Li2HgTe2 (I4/mmm)

Li2HgTe2 was built from Cs2HgTe2 (I4/mmm; itself a constructed crystal) by replacing Cs by Li.

How was it computed?
We optimised the atoms and lattice with plane-wave HSE06 in VASP, keeping the symmetry. We then ran G0W0@PBEsol (VASP) on the result. For comparison we relaxed it with r2SCAN (VASP).

Computing times, on virtual CPUs of a shared Intel Xeon server
Method | k-points | One run
HSE06 (VASP) | 3×3×3 | 2.3 min on 1 CPU
r2SCAN (VASP) | 6×6×6 | 96 s on 1 CPU
r2SCAN+D3(BJ) (VASP) | 6×6×6 | 2.8 min on 1 CPU
rMGGAC (VASP) | 6×6×6 | 21 min on 1 CPU
HSEsol (VASP) | 3×3×3 | 1.7 min on 1 CPU
G0W0@PBEsol (VASP) | 3×3×3 | 4.1 min on 4 CPUs
evGW0@r2SCAN (VASP) | 3×3×3 | 7.8 min on 8 CPUs
One run is the wall time to compute the 5-atom cell from scratch, at fixed geometry with those k-points, plus any analysis of its bands, orbitals and charges, which differs between methods. Semilocal runs correct the energies, forces and stresses of HSE06 (VASP) for a coarse k-mesh, and a single run's time leaves them out.

A machine-learned potential finds that this structure, once disturbed, distorts and gains at least 40 meV per atom. The G0W0@PBEsol gap is rough, as its basis and k-mesh aren't fully converged. Spin-orbit coupling is left out of the properties listed below, though the crystal holds Hg and Te. Optical values are for the mean permittivity over polarisations, from direct transitions, broadened by 0.1 eV or more, and lack excitons, local fields and phonons. They have a k-mesh of their own (10×10×10), which can leave them a few per cent off. For G0W0@PBEsol they come from the transitions of r2SCAN, all moved by the difference between the direct gaps, which can jump by a few tenths of an eV where that gap changes its k-point or its bands. For HSE06 they come from its own bands, often on a coarser mesh. The onset of absorption is not the band gap. In tests on known crystals, it was typically 23% too low in PBEsol and 8% too low in r2SCAN, but 9% too high with the hybrid HSE06. The HSE06 k-mesh is coarse, which can put its gap about 0.1 eV off.

Where are the atoms?
Tetragonal, I4/mmm (No. 139), with a = 4.221 Å, c = 17.114 Å
Te 4e (0, 0, 0.1533)
Li 4e (0, 0, 0.3319)
Hg 2a (0, 0, 0)

What is known of its stability?
At 0 K, PBEsol in the program VASP finds it unstable, with imaginary vibration at the zone centre (down to 38i cm⁻¹).

What does the calculation predict?
Band gap (eV): HSE06 gives 0.92, G0W0@PBEsol gives 1.21, r2SCAN gives 0.52
Formation energy (eV/atom): HSE06 gives −0.647, r2SCAN gives −0.643
Volume per atom (Å³): HSE06 gives 30.49, r2SCAN gives 30.46
Onset of strong absorption (10 per μm), in eV: HSE06 gives 3.01, G0W0@PBEsol gives 3.15, r2SCAN gives 2.63

In HSE06 the gap is indirect; the conduction edge is mainly Te p, Hg s and Te s. The self-consistent evGW0@r2SCAN in the program VASP gives a band gap of 1.67 eV. Local-orbital LDA in the program SIESTA disagrees on the band gap, giving 0.00 eV. PBEsol+D3(BJ) in the program GPAW disagrees on the band gap, giving 0.03 eV.